Relaxed structures: Ca8Rh

In Ca8Rh, every Rh atom was replaced by Co or Pd. Each began in the structure of Ca8Rh, and the atoms and the lattice relaxed within its symmetry.

Ca8Rh (Fm-3m), relaxed in PBEsol (our DFT code):
{"group": "Fm-3m", "cell": {"a": 11.011}, "sites": [["Ca", "8c", 0.25, 0.25, 0.25], ["Ca", "24e", 0, 0, 0.2469], ["Rh", "4a", 0, 0, 0]]}

Ca8Rh (Fm-3m), relaxed in vdW-DF-cx (VASP):
{"group": "Fm-3m", "cell": {"a": 11.037}, "sites": [["Ca", "8c", 0.25, 0.25, 0.25], ["Ca", "24e", 0, 0, 0.2476], ["Rh", "4a", 0, 0, 0]]}

Ca8Rh (Fm-3m), relaxed in mBEEF (VASP):
{"group": "Fm-3m", "cell": {"a": 11.347}, "sites": [["Ca", "8c", 0.25, 0.25, 0.25], ["Ca", "24e", 0, 0, 0.2466], ["Rh", "4a", 0, 0, 0]]}

Ca8Rh (Fm-3m), relaxed in HISS (our DFT code):
{"group": "Fm-3m", "cell": {"a": 11.343}, "sites": [["Ca", "8c", 0.25, 0.25, 0.25], ["Ca", "24e", 0, 0, 0.2443], ["Rh", "4a", 0, 0, 0]]}

Ca8Rh (Fm-3m), relaxed in HSE06 (our DFT code):
{"group": "Fm-3m", "cell": {"a": 11.278}, "sites": [["Ca", "8c", 0.25, 0.25, 0.25], ["Ca", "24e", 0, 0, 0.245], ["Rh", "4a", 0, 0, 0]]}

Ca8Rh (Fm-3m), relaxed in LDA (SIESTA):
{"group": "Fm-3m", "cell": {"a": 10.768}, "sites": [["Ca", "8c", 0.25, 0.25, 0.25], ["Ca", "24e", 0, 0, 0.2483], ["Rh", "4a", 0, 0, 0]]}

Ca8Co (Fm-3m), relaxed in PBEsol (our DFT code):
{"group": "Fm-3m", "cell": {"a": 10.932}, "sites": [["Ca", "8c", 0.25, 0.25, 0.25], ["Ca", "24e", 0, 0, 0.2434], ["Co", "4a", 0, 0, 0]]}

Ca8Co (Fm-3m), relaxed in HISS (our DFT code):
{"group": "Fm-3m", "cell": {"a": 11.256}, "sites": [["Ca", "8c", 0.25, 0.25, 0.25], ["Ca", "24e", 0, 0, 0.2409], ["Co", "4a", 0, 0, 0]]}

Ca8Co (Fm-3m), relaxed in HSE06 (our DFT code):
{"group": "Fm-3m", "cell": {"a": 11.194}, "sites": [["Ca", "8c", 0.25, 0.25, 0.25], ["Ca", "24e", 0, 0, 0.2418], ["Co", "4a", 0, 0, 0]]}

Ca8Co (Fm-3m), relaxed in LDA (SIESTA):
{"group": "Fm-3m", "cell": {"a": 10.659}, "sites": [["Ca", "8c", 0.25, 0.25, 0.25], ["Ca", "24e", 0, 0, 0.2435], ["Co", "4a", 0, 0, 0]]}

Ca8Pd (Fm-3m), relaxed in PBEsol (our DFT code):
{"group": "Fm-3m", "cell": {"a": 11.067}, "sites": [["Ca", "8c", 0.25, 0.25, 0.25], ["Ca", "24e", 0, 0, 0.2519], ["Pd", "4a", 0, 0, 0]]}

Ca8Pd (Fm-3m), relaxed in vdW-DF-cx (VASP):
{"group": "Fm-3m", "cell": {"a": 11.095}, "sites": [["Ca", "8c", 0.25, 0.25, 0.25], ["Ca", "24e", 0, 0, 0.2525], ["Pd", "4a", 0, 0, 0]]}

Ca8Pd (Fm-3m), relaxed in mBEEF (VASP):
{"group": "Fm-3m", "cell": {"a": 11.433}, "sites": [["Ca", "8c", 0.25, 0.25, 0.25], ["Ca", "24e", 0, 0, 0.2504], ["Pd", "4a", 0, 0, 0]]}

Ca8Pd (Fm-3m), relaxed in HISS (our DFT code):
{"group": "Fm-3m", "cell": {"a": 11.407}, "sites": [["Ca", "8c", 0.25, 0.25, 0.25], ["Ca", "24e", 0, 0, 0.2509], ["Pd", "4a", 0, 0, 0]]}

Ca8Pd (Fm-3m), relaxed in HSE06 (our DFT code):
{"group": "Fm-3m", "cell": {"a": 11.336}, "sites": [["Ca", "8c", 0.25, 0.25, 0.25], ["Ca", "24e", 0, 0, 0.2512], ["Pd", "4a", 0, 0, 0]]}

Ca8Pd (Fm-3m), relaxed in LDA (SIESTA):
{"group": "Fm-3m", "cell": {"a": 10.806}, "sites": [["Ca", "8c", 0.25, 0.25, 0.25], ["Ca", "24e", 0, 0, 0.2532], ["Pd", "4a", 0, 0, 0]]}
